Relaxed surfaces of ThAl2 (P6/mmm)

Miller indices refer to the conventional cell with roughly a = 4.4 Å, c = 4.2 Å. A slab's termination, or an adsorbate's site, needn't be the most stable one. Unless it was free, the lattice is the bulk crystal's, which may come from another functional.

A (10-11) slab (12 Al and 6 Th atoms), relaxed in r2SCAN:
18
Lattice="4.4034 0 0 2.2017 5.6647 0 0 0 30.6595" pbc="T T F"
Al 2.202 0.886 7.845
Th 4.403 3.023 8.388
Al 2.202 5.458 8.627
Al 2.202 3.782 10.601
Th 2.202 0.527 11.097
Al 4.403 2.931 11.571
Al 4.403 1.222 13.452
Th 2.202 3.625 13.923
Al 2.202 0.362 14.384
Al 4.403 4.326 16.275
Th 4.403 1.064 16.736
Al 2.202 3.466 17.208
Al 2.202 1.757 19.089
Th 4.403 4.162 19.562
Al 4.403 0.906 20.058
Al 2.202 4.895 22.033
Th 2.202 1.666 22.271
Al 4.403 3.802 22.814

A (0001) slab (8 Al and 4 Th atoms), relaxed in r2SCAN with the first 6 atoms held:
12
Lattice="4.4034 0 0 -2.2017 3.8134 0 0 0 30.2809" pbc="T T F"
Al 2.202 1.271 11.999
Al 0 2.542 11.999
Th 0 0 14.093
Al 2.202 1.271 16.188
Al 0 2.542 16.188
Th 0 0 18.282
Al 2.202 1.271 7.973
Al 0 2.542 7.973
Th 0 0 9.888
Al 2.202 1.271 20.371
Al 0 2.542 20.371
Th 0 0 22.261

A (11-22) slab (20 Al and 10 Th atoms), relaxed in r2SCAN:
30
Lattice="6.0775 0 0 0 7.6269 0 0 0 29.2773" pbc="T T F"
Al 3.186 1.275 7.859
Al 3.186 6.351 7.859
Th 6.007 0 7.952
Al 1.413 2.521 9.228
Al 1.413 5.106 9.228
Th 4.44 3.813 9.351
Al 5.932 1.28 10.837
Al 5.932 6.347 10.837
Th 2.885 0 10.881
Th 1.313 3.813 12.328
Al 4.331 2.544 12.353
Al 4.331 5.083 12.353
Th 5.765 0 13.895
Al 2.742 1.272 13.889
Al 2.742 6.355 13.889
Al 1.134 2.541 15.389
Th 4.188 3.813 15.382
Al 1.134 5.086 15.389
Th 2.563 0 16.95
Al 5.623 1.27 16.924
Al 5.623 6.357 16.924
Al 4.021 2.533 18.44
Th 0.99 3.813 18.397
Al 4.021 5.094 18.44
Th 5.513 0 19.926
Al 2.463 1.293 20.05
Al 2.463 6.334 20.05
Th 3.946 3.813 21.326
Al 0.689 2.538 21.418
Al 0.689 5.089 21.418

A (10-12) slab (36 Al and 18 Th atoms), relaxed in r2SCAN:
54
Lattice="4.4034 0 0 0 17.4029 0 0 0 32.1419" pbc="T T F"
Th 0 17.352 8.16
Al 0 3.361 8.431
Al 0 12.405 8.743
Al 2.202 2.106 8.846
Al 2.202 11.112 9.259
Th 2.202 5.261 9.722
Th 2.202 14.254 9.755
Al 2.202 8.666 10.197
Al 2.202 17.396 10.356
Al 0 7.469 10.681
Al 0 16.264 11.006
Th 0 2.103 11.477
Th 0 10.675 11.509
Al 0 5.312 12.072
Al 0 13.955 12.112
Al 2.202 4.179 12.706
Al 2.202 12.832 12.69
Th 2.202 7.418 13.289
Th 2.202 16.058 13.37
Al 2.202 1.93 13.923
Al 2.202 10.623 13.953
Al 0 0.808 14.524
Al 0 9.5 14.55
Th 0 4.043 15.145
Th 0 12.739 15.161
Al 0 7.264 15.763
Al 0 15.981 15.769
Al 2.202 6.161 16.379
Al 2.202 14.846 16.373
Th 2.202 0.686 16.981
Th 2.202 9.382 16.997
Al 2.202 3.925 17.592
Al 2.202 12.617 17.618
Al 0 2.802 18.189
Al 0 11.495 18.219
Th 0 14.77 18.772
Th 0 6.007 18.853
Al 0 9.246 19.436
Al 0 0.593 19.451
Al 2.202 16.873 20.029
Al 2.202 8.112 20.07
Th 2.202 2.749 20.633
Th 2.202 11.322 20.665
Al 2.202 14.564 21.136
Al 2.202 5.956 21.46
Al 0 13.431 21.786
Al 0 4.759 21.945
Th 0 8.164 22.42
Th 0 16.573 22.387
Al 0 2.313 22.883
Al 0 11.318 23.296
Al 2.202 1.02 23.399
Al 2.202 10.064 23.711
Th 2.202 13.476 23.982
